Sr3Bi2O4Te2 (R-3m)

Sr3Bi2O4Te2 was built from Sr3Bi2S4Te2 (R-3m; itself a constructed crystal) by replacing S by O.

How was it computed?
Structure relaxed by r2SCAN+D3(BJ) in our DFT code. Relaxed separately: the hybrid HSE06+D3(BJ) (our DFT code) and rVV10 (our DFT code).

Computing times, on virtual CPUs of a shared AMD EPYC server
Method | k-points | One run
r2SCAN+D3(BJ) (our DFT code) | 8×8×8 | 2.3 min on 1 CPU
rVV10 (our DFT code) | 8×8×8 | 85 s on 1 CPU
HLE17 (VASP) | 8×8×8 | not given
r2SCAN+D4 (our DFT code) | 8×8×8 | 68 s on 1 CPU
DD-RSH-CAM+SOC (our DFT code) | 5×5×5 | 2.2 min on 16 CPUs
HSE06+D3(BJ) (our DFT code) | 4×4×4 | 54 s on 2 CPUs
One run is the wall time to compute the 11-atom cell from scratch, at fixed geometry with those k-points, plus any analysis of its bands, orbitals and charges, which differs between methods. One run of DD-RSH-CAM+SOC (our DFT code) leaves out the run for its permittivity. Semilocal runs correct the energies, forces and stresses of HSE06+D3(BJ) (our DFT code) for a coarse k-mesh, and a single run's time leaves them out.

Spin-orbit coupling is left out of the properties listed below, though the crystal holds Bi and Te. HSE06+D3(BJ) (our DFT code): In tests on layered crystals, this functional made a layer's own lattice about 1% too small, and put the layers about 3% too close. The HSE06+D3(BJ) k-mesh is coarse, which can put its gap about 0.05 eV off.

Where are the atoms?
The crystal is trigonal (R-3m). Its primitive cell in JSON:
{"lattice_angstrom": [[-1.9184, 3.3228, 0.0], [1.9184, 3.3228, 0.0], [-1.9184, -1.1076, -18.7086]], "species": ["O", "O", "O", "O", "Sr", "Sr", "Sr", "Te", "Te", "Bi", "Bi"], "fractional": [[0.0749, 0.8501, 0.7752], [0.9251, 0.1499, 0.2248], [0.3587, 0.2826, 0.924], [0.6413, 0.7174, 0.076], [0.0, 0.0, 0.0], [0.2826, 0.4349, 0.1523], [0.7174, 0.5651, 0.8477], [0.197, 0.606, 0.409], [0.803, 0.394, 0.591], [0.435, 0.1301, 0.6951], [0.565, 0.8699, 0.3049]]}

What does the calculation predict?
Method | Band gap (eV) | Formation energy (eV/atom) | Volume per atom (Å³) | Bulk modulus (GPa)
r2SCAN+D3(BJ) | 1.18 | −1.805 | 21.68 | 50
HSE06+D3(BJ) | 1.32 | −1.730 | 20.56 | 64
rVV10 | 0.74 | −1.772 | 22.43 | 50

In r2SCAN+D3(BJ) the gap is indirect; the valence edge is mainly Te p.

What is known of its stability?
At 0 K, rVV10 finds no imaginary vibration at the zone centre.